Relaxed structures: Fm-3m Rh(100) on Pm-3m HoTl(100)

2 cells of Rh(100) on 1 of HoTl(100), with [010] along [010]; the film is strained by −1.7% and −1.7% in the plane and +1.5% along its normal. The learned potential PET-MAD placed the film on the substrate, for up to three pairs of terminations. DFT then relaxed up to 6 Å on each side of the interface, with the rest of the substrate held and the rest of the film rigid, and the same atoms of each slab alone.

The interface (Ho4Rh14Tl4), relaxed in r2SCAN+rVV10:
22
Lattice="3.7311 0 0 0 3.7311 0 0 0 40.32" pbc="T T F"
Tl 1.867 1.862 6.722
Ho 0.001 0 8.455
Tl 1.872 1.87 10.307
Ho 0 0 12.251
Tl 1.866 1.866 14.116
Ho 0.004 3.721 16.11
Tl 1.872 1.853 18.033
Ho 0.009 3.715 20.156
Rh 0.015 1.849 22.213
Rh 1.88 3.714 22.214
Rh 1.88 1.848 24.101
Rh 0.014 3.714 24.172
Rh 0.015 1.848 26.055
Rh 1.88 3.714 26.056
Rh 1.88 1.848 27.978
Rh 0.015 3.714 27.978
Rh 0.015 1.849 29.899
Rh 1.881 3.714 29.899
Rh 1.881 1.847 31.814
Rh 0.015 3.712 31.814
Rh 0.017 1.848 33.666
Rh 1.883 3.713 33.666

The strained slab of Fm-3m Rh(100) alone (Rh14), relaxed in r2SCAN+rVV10:
14
Lattice="3.7311 0 0 0 3.7311 0 0 0 25.6" pbc="T T F"
Rh 0.019 1.845 7.093
Rh 1.884 3.711 7.093
Rh 1.884 1.845 8.956
Rh 0.019 3.711 8.956
Rh 0.019 1.845 10.882
Rh 1.884 3.711 10.882
Rh 1.884 1.845 12.8
Rh 0.018 3.711 12.8
Rh 0.019 1.846 14.722
Rh 1.884 3.711 14.722
Rh 1.884 1.844 16.637
Rh 0.019 3.71 16.637
Rh 0.021 1.845 18.488
Rh 1.887 3.711 18.488
